Relaxed crystal structures

Ce2SbP (R-3m), relaxed in PBE:
{"group": "R-3m", "cell": {"a": 4.268, "c": 21.433}, "sites": [["Ce", "6c", 0, 0, 0.2588], ["P", "3a", 0, 0, 0], ["Sb", "3b", 0, 0, 0.5]]}
